Relaxed structures: amorphous Si55B45 oxynitride with 20% N

A learned potential made each cell by melting and quenching, and DFT then relaxed it at 0 K.

A cell of the glass, with its volume free (B17N13O50Si22), relaxed in r2SCAN+rVV10:
102
Lattice="11.1702 0 0 0 11.1702 0 0 0 11.1702" pbc="T T T"
Si 1.018 8.195 0.217
O 1.402 6.605 0.38
O 1.022 4.308 0.57
O 9.547 10.067 0.634
Si 9.173 2.925 0.675
O 4.323 3.977 0.694
O 5.544 9.72 0.732
O 3.791 0.548 0.802
O 7.911 3.933 0.877
O 8.827 1.397 1.058
Si 5.011 11.009 1.624
Si 9.573 0.098 1.693
O 6.144 1.05 1.708
O 10.341 3.394 1.726
B 0.383 4.006 1.729
O 1.114 8.795 1.703
B 4.55 4.768 1.76
O 11.09 0.54 1.98
O 5.818 5.01 2.17
Si 7.328 4.484 2.29
O 3.539 5.353 2.483
O 8.195 5.733 2.805
O 1.927 0.071 3.019
B 0.797 0.812 2.979
N 1.003 4.329 2.999
B 1.016 8.352 2.97
Si 6.287 1.859 3.122
O 8.902 10.8 3.122
Si 2.151 5.551 3.2
N 7.465 3.12 3.35
N 4.59 10.627 3.302
O 4.837 2.542 3.449
O 9.67 7.436 3.363
N 1.729 7.196 3.517
B 8.478 6.785 3.603
O 0.545 1.82 3.891
O 0.172 8.997 3.852
Si 3.099 11.074 4.124
N 6.627 0.597 4.234
Si 0.335 3.362 4.273
B 10.264 8.287 4.287
B 5.672 10.673 4.323
O 9.974 3.875 4.43
Si 8.27 0.234 4.505
B 4.27 2.294 4.684
Si 8.575 3.098 4.669
O 7.682 7.193 4.66
O 3.286 1.382 4.804
O 9.041 1.576 4.926
B 1.921 6.987 4.928
O 2.324 5.575 4.977
O 5.793 9.807 5.408
N 2.683 10.062 5.355
O 9.836 8.338 5.572
O 1.076 3.709 5.683
O 4.745 2.899 5.803
B 2.186 8.999 5.827
O 8.262 10.457 5.803
O 7.957 3.738 6.025
B 1.641 4.865 6.097
Si 8.494 7.533 6.059
N 1.782 7.711 6.109
O 8.997 6.092 6.561
Si 6.951 9.89 6.596
Si 8.565 4.69 7.182
O 1.549 5.526 7.234
N 7.575 8.404 7.23
Si 4.377 2.411 7.327
O 4.252 0.781 7.491
B 1.602 7.008 7.527
O 2.887 2.983 7.643
O 9.826 4.064 7.931
O 6.47 10.738 7.892
O 0.337 7.416 8.103
B 6.365 3.987 8.329
O 7.321 4.872 8.257
N 5.482 3.075 8.372
O 2.741 7.352 8.355
Si 5.006 11.032 8.598
Si 8.005 8.326 8.923
O 8.97 7.014 9.02
O 0.756 3.035 9.092
Si 2.35 3.169 9.144
N 4.443 9.532 9.181
Si 10.609 3.927 9.339
Si 10.57 7.041 9.352
Si 3.264 8.303 9.517
O 8.906 9.54 9.56
O 2.89 4.537 9.938
O 5.059 0.739 9.975
N 11.024 5.484 9.969
O 6.765 8.242 9.961
O 9.651 3.07 10.324
N 3.188 2.309 10.387
O 2.045 8.94 10.394
Si 5.371 8.834 10.525
N 10.663 8.225 10.639
O 4.282 7.611 10.652
B 9.708 9.311 10.672
B 4.003 1.174 10.762
B 3.505 3.653 10.843
B 0.814 5.481 11.033

A cell of the glass, with its volume free (B17N13O50Si22), relaxed in r2SCAN+rVV10:
102
Lattice="11.112 0 0 0 11.112 0 0 0 11.112" pbc="T T T"
N 10.715 9.323 0.008
O 0.643 2.904 0.248
O 10.426 0.602 0.385
Si 6 2.921 0.477
O 7.235 6.653 0.475
O 8.809 4.507 0.615
N 4.553 7.202 0.617
O 7.525 2.498 0.843
O 9.681 7.042 0.862
O 5.014 1.774 0.988
B 8.652 3.224 1.086
O 4.173 10.477 1.094
Si 10.954 1.88 1.217
O 5.75 4.377 1.185
Si 8.511 5.978 1.177
Si 9.676 8.644 1.19
O 8.181 9.408 1.188
O 1.205 7.793 1.42
B 4.024 7.574 1.725
O 9.657 2.64 1.787
Si 4.573 0.647 2.05
O 1.754 10.141 2.387
O 0.699 1.433 2.485
B 5.425 4.568 2.507
Si 1.786 8.552 2.709
O 8.222 5.851 2.778
O 3.36 7.999 2.777
Si 8.032 9.323 2.84
O 3.254 1.051 2.883
N 9.721 8.821 2.929
O 5.754 0.238 3.038
O 5.626 5.807 3.081
O 6.932 8.139 3.14
Si 1.78 0.468 3.164
O 4.948 3.502 3.178
Si 6.977 6.567 3.546
N 2.413 3.743 4.042
B 10.613 8.967 4.041
N 7.787 10.541 3.995
B 6.635 0.32 4.103
N 0.855 8.368 4.108
B 1.248 4.097 4.427
Si 3.971 3.441 4.494
O 1.397 0.244 4.714
N 0.015 4.46 4.814
O 7.201 6.472 5.141
N 10.219 9.809 5.169
N 6.474 1.141 5.26
O 4.152 2.042 5.273
B 1.508 8.267 5.414
O 4.63 4.59 5.454
Si 8.572 10.124 5.48
O 2.264 7.153 5.665
B 10.326 4.754 5.76
Si 0.491 10.593 5.838
B 5.175 1.428 5.976
O 7.826 8.836 6.146
B 7.472 1.218 6.309
O 1.369 9.279 6.339
Si 7.061 7.448 6.428
O 8.43 0.253 6.509
O 9.467 5.013 6.673
B 4.408 4.631 6.786
O 5.496 7.607 6.788
O 0.059 0.581 6.924
O 4.256 9.61 7.008
O 7.572 2.368 7.056
Si 2.479 6.519 7.155
B 4.388 8.287 7.233
N 5.114 1.029 7.307
O 3.203 5.095 7.25
O 5.355 4.184 7.631
O 0.99 6.283 7.725
O 7.777 6.723 7.689
O 3.419 7.598 7.935
Si 4.168 10.991 7.892
B 8.36 2.857 8.034
Si 8.737 5.495 8.08
O 2.592 0.287 8.232
Si 10.771 1.184 8.367
O 9.563 2.285 8.404
N 7.889 4.14 8.634
Si 6.194 4.295 8.976
N 1.007 1.976 9.089
O 9.892 6.009 9.072
Si 0.391 5.9 9.179
B 2.107 1.05 9.265
O 10.45 10.945 9.268
O 0.802 4.395 9.564
O 5.787 5.723 9.649
N 4.611 10.328 9.554
B 5.449 9.319 9.75
O 6.167 8.292 9.904
B 0.808 3.106 10.021
O 5.798 3.107 10.005
O 0.979 7.041 10.137
O 2.625 0.806 10.539
O 2.314 9.297 10.634
B 10.528 10.688 10.61
Si 5.868 6.84 10.797
Si 3.384 10.5 10.796
Si 1.037 8.374 11.017

A cell of the glass, with its volume free (B16N12O48Si21), relaxed in r2SCAN+rVV10:
97
Lattice="11.2376 0 0 0 11.2376 0 0 0 11.2376" pbc="T T T"
O 3.819 9.027 0.067
O 7.461 8.784 0.178
O 2.074 10.982 0.213
Si 9.544 0.944 0.259
Si 1.384 1.21 0.318
N 10.825 5.983 0.56
O 8.695 2.253 0.657
O 5.362 2.023 0.808
B 6.087 3.186 0.764
O 8.619 10.982 0.792
O 8.33 6.723 0.942
Si 3.224 10.179 1.033
N 11.064 1.014 1.051
O 2.243 2.212 1.286
Si 8.37 9.517 1.33
Si 9.847 7.112 1.479
O 9.81 8.729 1.457
B 5.362 0.956 1.664
N 4.27 0.05 1.825
O 6.886 3.615 1.807
Si 8.382 3.073 2.039
Si 10.887 5.053 2.066
O 9.594 4.119 2.157
O 1.011 4.288 2.319
O 6.458 0.708 2.457
B 10.955 1.09 2.514
O 2.824 9.535 2.521
Si 1.728 2.872 2.675
O 7.566 9.515 2.713
N 10.516 6.492 2.917
O 9.914 0.457 3.165
O 0.595 1.835 3.246
O 8.45 2.27 3.448
Si 3.833 10.572 3.353
Si 6.781 10.708 3.482
B 8.787 0.985 3.736
O 2.851 3.195 3.76
N 5.321 10.053 4.109
O 3.036 0.201 4.441
O 1.515 6.586 4.392
Si 11.187 6.876 4.423
O 7.914 0.164 4.451
O 3.75 6.459 4.998
B 2.508 5.956 5.115
N 10.733 8.429 5.066
B 0.059 9.668 5.174
N 0.546 10.841 5.325
Si 2.814 3.257 5.421
O 5.803 7.521 5.529
Si 5.248 9.105 5.519
O 10.31 6.123 5.614
Si 1.946 0.427 5.663
O 5.636 5.082 5.764
O 8.183 7.823 5.783
O 1.857 2.026 5.854
O 4.353 3.021 5.884
N 2.216 4.768 5.922
B 4.838 6.265 5.895
B 5.478 3.784 6.093
O 3.751 9.139 6.062
Si 9.697 7.536 6.162
B 6.971 7.9 6.483
N 6.498 9.47 6.613
O 6.528 3.073 6.67
O 2.532 11.116 7.104
B 1.922 4.916 7.346
O 4.473 6.504 7.299
Si 2.96 9.602 7.407
O 6.832 0.885 7.54
Si 7.206 10.604 7.525
O 1.754 8.54 7.618
B 6.542 2.248 7.729
O 1.489 6.203 7.724
O 6.949 7.222 7.722
O 9.956 7.798 7.737
N 2.083 3.807 8.204
B 1.942 7.331 8.289
Si 5.658 6.501 8.405
N 8.423 10.064 8.514
O 3.931 9.506 8.715
O 6.053 4.993 8.805
Si 9.185 8.514 8.935
O 6.331 2.629 9.024
Si 1.115 3.32 9.363
B 9.441 10.634 9.425
O 2.577 7.384 9.527
B 6.102 3.881 9.572
O 5.192 7.374 9.714
Si 3.875 8.322 9.849
O 10.176 9.522 9.831
O 9.617 0.668 9.877
O 8.541 7.361 9.882
N 11.033 4.099 9.984
O 1.324 1.88 10.08
B 10.889 5.133 10.739
O 5.99 4.008 10.919
B 8.005 7.562 11.13
